Relaxed structures: HfTaNi6

In HfTaNi6, one Ni atom in 18 (site 1 of 2) was replaced by Al, Pd or Pt. All runs used one cell of 24 atoms, in which the atoms and the lattice relaxed.

HfTaNi6 (P-6m2), relaxed in SOGGA (VASP):
{"group": "P-6m2", "cell": {"a": 5.121, "c": 4.234}, "sites": [["Hf", "1a", 0, 0, 0], ["Ni", "3j", 0.5047, 0.0094, 0], ["Ni", "3k", 0.3497, 0.1749, 0.5], ["Ta", "1d", "1/3", "2/3", 0.5]]}

HfTaNi6 (P-6m2), relaxed in HSE06 (our DFT code):
{"group": "P-6m2", "cell": {"a": 5.133, "c": 4.293}, "sites": [["Hf", "1a", 0, 0, 0], ["Ni", "3j", 0.5036, 0.0072, 0], ["Ni", "3k", 0.3487, 0.1743, 0.5], ["Ta", "1d", "1/3", "2/3", 0.5]]}

Al substituting for Ni (site 1 of 2) in HfTaNi6 (P-6m2), 1 in 18, relaxed in r2SCAN (our DFT code):
24
Lattice="-2.6071 -4.5157 4.3018 5.1548 0.0391 4.3068 -2.5435 4.4837 4.3068" pbc="T T T"
Al -1.128 -2.358 4.303
Ni -2.533 -0.037 4.315
Hf 0.069 0.112 4.308
Ni 2.585 0.078 4.279
Ni -1.317 2.209 4.333
Ni -1.275 -3.69 6.419
Ni 1.19 -3.679 6.444
Ni -0.061 -1.547 6.427
Ta 2.5 -1.422 6.4
Ta -2.667 -1.484 6.514
Ni -3.84 0.797 6.487
Ni -1.368 0.78 6.469
Ni 1.357 0.826 6.464
Ni 3.808 0.818 6.459
Ni -2.591 2.919 6.495
Ni 2.575 2.937 6.454
Ta 0.011 3.01 6.459
Ni 1.315 -2.262 8.599
Ni -1.237 -2.249 8.605
Ni -2.564 -0.045 8.625
Hf 0.032 -0.012 8.61
Ni 1.335 2.206 8.615
Ni -1.238 2.252 8.596
Hf 2.55 4.41 8.61

Al substituting for Ni (site 1 of 2) in HfTaNi6 (P-6m2), 1 in 18, relaxed in PBEsol (our DFT code):
24
Lattice="-2.5973 -4.4986 4.2913 5.1365 0.0378 4.2958 -2.5355 4.4672 4.2958" pbc="T T T"
Al -1.128 -2.346 4.293
Ni -2.526 -0.036 4.304
Hf 0.066 0.11 4.299
Ni 2.575 0.076 4.269
Ni -1.313 2.202 4.321
Ni -1.272 -3.679 6.406
Ni 1.19 -3.668 6.428
Ni -0.059 -1.539 6.414
Ta 2.495 -1.42 6.382
Ni 1.35 0.821 6.449
Ni 3.799 0.811 6.443
Ni 2.567 2.928 6.437
Ta 0.011 2.998 6.443
Ta -2.654 -1.48 6.499
Ni -3.829 0.791 6.467
Ni -1.36 0.775 6.453
Ni -2.581 2.912 6.475
Ni 1.308 -2.253 8.578
Ni -1.236 -2.241 8.584
Ni -2.556 -0.045 8.603
Hf 0.03 -0.011 8.589
Ni -1.235 2.245 8.574
Ni 1.328 2.199 8.593
Hf 2.54 4.395 8.587

Al substituting for Ni (site 1 of 2) in HfTaNi6 (P-6m2), 1 in 18, relaxed in SOGGA (VASP):
24
Lattice="-2.5896 -4.4853 4.2761 5.1196 0.0385 4.2805 -2.5264 4.453 4.2805" pbc="T T T"
Al -1.13 -2.336 4.278
Ni -2.518 -0.032 4.288
Hf 0.068 0.112 4.284
Ni 2.567 0.078 4.254
Ni -1.309 2.193 4.305
Ni -1.269 -3.67 6.385
Ni 1.186 -3.658 6.405
Ni -0.058 -1.532 6.393
Ta 2.487 -1.416 6.359
Ni -3.816 0.786 6.442
Ni -1.354 0.771 6.43
Ni 1.344 0.818 6.426
Ni 3.787 0.809 6.42
Ni 2.558 2.92 6.414
Ta 0.012 2.989 6.42
Ta -2.645 -1.476 6.476
Ni -2.571 2.904 6.451
Ni 1.3 -2.248 8.548
Ni -1.232 2.235 8.543
Ni -1.23 -2.235 8.553
Ni -2.546 -0.042 8.573
Hf 0.031 -0.012 8.558
Ni 1.325 2.191 8.563
Hf 2.532 4.379 8.556

Al substituting for Ni (site 1 of 2) in HfTaNi6 (P-6m2), 1 in 18, relaxed in HSE06 (our DFT code):
24
Lattice="-2.5964 -4.4971 4.3389 5.129 0.0447 4.3471 -2.5258 4.4641 4.3471" pbc="T T T"
Ni -0.052 -1.545 2.224
Al -1.107 -2.356 4.342
Hf 0.076 0.136 4.344
Ni 2.569 0.066 4.313
Ni -2.506 -0.061 4.354
Ni -1.297 2.21 4.378
Ni -1.282 -3.675 6.459
Ni 1.187 -3.664 6.497
Ni -0.066 -1.525 6.468
Ta 2.482 -1.41 6.458
Ni -1.353 0.775 6.533
Ni 1.34 0.82 6.523
Ni 3.792 0.819 6.519
Ni 2.565 2.942 6.516
Ta 0.016 2.999 6.519
Ta -2.658 -1.473 6.573
Ni -3.833 0.79 6.562
Ni -1.232 -2.226 8.676
Ni 1.335 -2.248 8.676
Ni -2.556 -0.053 8.703
Hf 0.037 -0.011 8.689
Ni 1.321 2.195 8.701
Ni -1.223 2.256 8.674
Hf 2.526 4.378 8.695

Pd substituting for Ni (site 1 of 2) in HfTaNi6 (P-6m2), 1 in 18, relaxed in r2SCAN (our DFT code):
24
Lattice="-2.5955 -4.4956 4.2875 5.1767 0.0077 4.2869 -2.5817 4.487 4.2869" pbc="T T T"
Pd -1.259 -2.27 4.287
Hf 0.029 0.04 4.297
Ni 2.594 0.05 4.284
Ni -1.328 2.215 4.29
Ni 1.222 -3.695 6.436
Ta 2.557 -1.473 6.384
Ni -3.82 0.763 6.393
Ni -1.367 0.78 6.425
Ni 1.368 0.794 6.439
Ni 3.823 0.789 6.43
Ni -2.57 2.923 6.4
Ni 2.591 2.913 6.422
Ta 0.002 2.995 6.43
Ni -1.236 -3.724 6.461
Ni 0.01 -1.562 6.469
Ta -2.623 -1.486 6.477
Ni -1.262 -2.263 8.581
Ni 1.229 -2.274 8.581
Ni -2.572 -0.003 8.586
Hf 0 -0.001 8.574
Ni 2.583 0.072 8.567
Ni -1.284 2.227 8.563
Ni 1.328 2.223 8.567
Hf 2.575 4.449 8.564

Pd substituting for Ni (site 1 of 2) in HfTaNi6 (P-6m2), 1 in 18, relaxed in PBEsol (our DFT code):
24
Lattice="-2.5862 -4.4794 4.2754 5.1576 0.0079 4.2748 -2.572 4.4706 4.2748" pbc="T T T"
Pd -1.255 -2.262 4.275
Hf 0.028 0.039 4.284
Ni 2.584 0.048 4.271
Ni -1.322 2.208 4.279
Ni -1.234 -3.712 6.44
Ni 1.22 -3.684 6.417
Ni 0.009 -1.553 6.448
Ta 2.549 -1.469 6.37
Ni -3.809 0.759 6.377
Ni -1.358 0.776 6.408
Ni 1.359 0.79 6.42
Ni 3.811 0.785 6.412
Ni -2.561 2.916 6.385
Ni 2.581 2.906 6.404
Ta 0.003 2.984 6.412
Ta -2.612 -1.482 6.455
Hf 0 -0.001 8.55
Ni 2.574 0.068 8.544
Ni -1.28 2.221 8.539
Ni 1.321 2.215 8.544
Hf 2.565 4.434 8.54
Ni -1.259 -2.253 8.556
Ni 1.227 -2.264 8.556
Ni -2.564 -0.003 8.56

Pd substituting for Ni (site 1 of 2) in HfTaNi6 (P-6m2), 1 in 18, relaxed in SOGGA (VASP):
24
Lattice="-2.5771 -4.4637 4.2606 5.1399 0.0077 4.26 -2.5633 4.4551 4.26" pbc="T T T"
Pd -1.249 -2.255 4.26
Hf 0.028 0.039 4.269
Ni 2.575 0.05 4.256
Ni -1.32 2.2 4.264
Ta 2.542 -1.464 6.349
Ni -1.231 -3.699 6.417
Ni 1.217 -3.672 6.395
Ta -2.601 -1.478 6.432
Ni 0.009 -1.546 6.424
Ni -3.797 0.757 6.357
Ni -1.352 0.774 6.386
Ni 1.353 0.787 6.398
Ni 3.798 0.782 6.39
Ni -2.553 2.907 6.364
Ni 2.572 2.897 6.382
Ta 0.004 2.973 6.39
Ni 1.223 -2.257 8.526
Ni -1.252 -2.246 8.526
Ni -2.555 0 8.531
Hf 0 -0.001 8.52
Ni 2.565 0.068 8.515
Ni -1.278 2.212 8.51
Ni 1.319 2.206 8.515
Hf 2.557 4.419 8.511

Pd substituting for Ni (site 1 of 2) in HfTaNi6 (P-6m2), 1 in 18, relaxed in HSE06 (our DFT code):
24
Lattice="-2.5841 -4.4758 4.3202 5.1538 0.0074 4.3192 -2.5705 4.467 4.3192" pbc="T T T"
Pd -1.257 -2.258 4.32
Hf 0.029 0.042 4.328
Ni 2.581 0.039 4.316
Ni -1.314 2.212 4.322
Ta 2.544 -1.467 6.435
Ni -3.81 0.753 6.443
Ni -1.236 -3.712 6.507
Ni 1.226 -3.684 6.487
Ta -2.613 -1.479 6.524
Ni 0.012 -1.546 6.516
Ni -1.352 0.771 6.472
Ni 1.352 0.786 6.488
Ni 3.812 0.782 6.479
Ni -2.558 2.918 6.452
Ni 2.578 2.91 6.47
Ta 0.002 2.982 6.479
Ni 1.229 -2.259 8.646
Ni -1.266 -2.249 8.644
Hf 0.001 -0.002 8.639
Ni 2.569 0.063 8.632
Ni -1.269 2.222 8.628
Ni 1.314 2.219 8.634
Hf 2.561 4.428 8.63
Ni -2.56 -0.014 8.65

Pt substituting for Ni (site 1 of 2) in HfTaNi6 (P-6m2), 1 in 18, relaxed in r2SCAN (our DFT code):
24
Lattice="-2.6001 -4.5036 4.2857 5.1842 0.0076 4.2839 -2.5855 4.4934 4.2839" pbc="T T T"
Pt -1.264 -2.273 4.285
Hf 0.029 0.052 4.291
Ni 2.593 0.05 4.279
Ni -1.333 2.222 4.289
Ni 1.226 -3.708 6.434
Ta 2.563 -1.476 6.388
Ni -3.821 0.755 6.395
Ni -1.362 0.781 6.42
Ni 1.369 0.796 6.434
Ni 3.819 0.795 6.426
Ni -2.565 2.924 6.401
Ni 2.593 2.916 6.418
Ta 0.008 2.996 6.426
Ni -1.231 -3.737 6.453
Ni 0.019 -1.566 6.459
Ta -2.626 -1.493 6.466
Ni -1.264 -2.26 8.571
Ni 1.225 -2.279 8.573
Ni -2.579 -0.002 8.579
Hf -0.003 -0.001 8.569
Ni 2.584 0.075 8.565
Ni -1.29 2.231 8.559
Ni 1.324 2.221 8.566
Hf 2.568 4.449 8.561

Pt substituting for Ni (site 1 of 2) in HfTaNi6 (P-6m2), 1 in 18, relaxed in PBEsol (our DFT code):
24
Lattice="-2.591 -4.4878 4.2736 5.1651 0.008 4.2717 -2.5756 4.4771 4.2717" pbc="T T T"
Pt -1.259 -2.265 4.273
Ni 2.583 0.049 4.266
Hf 0.028 0.051 4.279
Ni -1.327 2.215 4.278
Ni -1.231 -3.724 6.432
Ni 1.223 -3.696 6.415
Ni 0.017 -1.557 6.438
Ta -2.616 -1.488 6.446
Ta 2.555 -1.471 6.371
Ni -3.811 0.752 6.379
Ni -1.354 0.777 6.403
Ni 1.362 0.792 6.416
Ni 3.808 0.791 6.408
Ni -2.557 2.916 6.385
Ni 2.584 2.909 6.4
Ta 0.008 2.985 6.408
Ni -1.26 -2.252 8.547
Ni 1.223 -2.27 8.548
Hf -0.003 -0.001 8.545
Ni 2.576 0.072 8.542
Ni -1.284 2.224 8.535
Ni 1.318 2.214 8.543
Hf 2.559 4.434 8.536
Ni -2.57 -0.003 8.554

Pt substituting for Ni (site 1 of 2) in HfTaNi6 (P-6m2), 1 in 18, relaxed in SOGGA (VASP):
24
Lattice="-2.5817 -4.4717 4.2588 5.1472 0.0077 4.257 -2.5669 4.4614 4.257" pbc="T T T"
Pt -1.253 -2.258 4.258
Hf 0.028 0.051 4.265
Ni 2.574 0.051 4.251
Ni -1.324 2.206 4.264
Ni -1.228 -3.711 6.409
Ni 1.22 -3.684 6.392
Ta -2.606 -1.484 6.423
Ni 0.015 -1.55 6.415
Ta 2.547 -1.466 6.35
Ni -3.799 0.75 6.358
Ni -1.349 0.774 6.382
Ni 1.356 0.788 6.394
Ni 3.796 0.787 6.386
Ni -2.549 2.908 6.365
Ni 2.575 2.9 6.378
Ta 0.009 2.974 6.386
Ni 1.22 -2.262 8.518
Ni -1.253 -2.245 8.517
Ni -2.561 -0.001 8.525
Hf -0.003 -0.001 8.515
Ni 2.567 0.071 8.513
Ni -1.282 2.215 8.505
Ni 1.315 2.204 8.513
Hf 2.55 4.419 8.507

Pt substituting for Ni (site 1 of 2) in HfTaNi6 (P-6m2), 1 in 18, relaxed in HSE06 (our DFT code):
24
Lattice="-2.5896 -4.4853 4.3167 5.1613 0.0077 4.3138 -2.574 4.4736 4.3138" pbc="T T T"
Pt -1.263 -2.262 4.316
Ni 2.58 0.038 4.309
Hf 0.028 0.055 4.32
Ni -1.317 2.219 4.319
Ta 2.551 -1.469 6.438
Ni -3.811 0.744 6.446
Ni -1.231 -3.727 6.494
Ni 1.229 -3.697 6.48
Ni 0.021 -1.551 6.5
Ta -2.616 -1.487 6.507
Ni -1.348 0.772 6.466
Ni 1.354 0.789 6.48
Ni 3.808 0.788 6.471
Ni -2.552 2.917 6.451
Ni 2.581 2.913 6.462
Ta 0.009 2.982 6.471
Ni 1.224 -2.264 8.634
Ni -1.268 -2.247 8.628
Ni -2.568 -0.012 8.639
Hf -0.002 -0.002 8.63
Ni 2.57 0.066 8.625
Ni -1.277 2.225 8.62
Ni 1.309 2.216 8.631
Hf 2.553 4.429 8.623
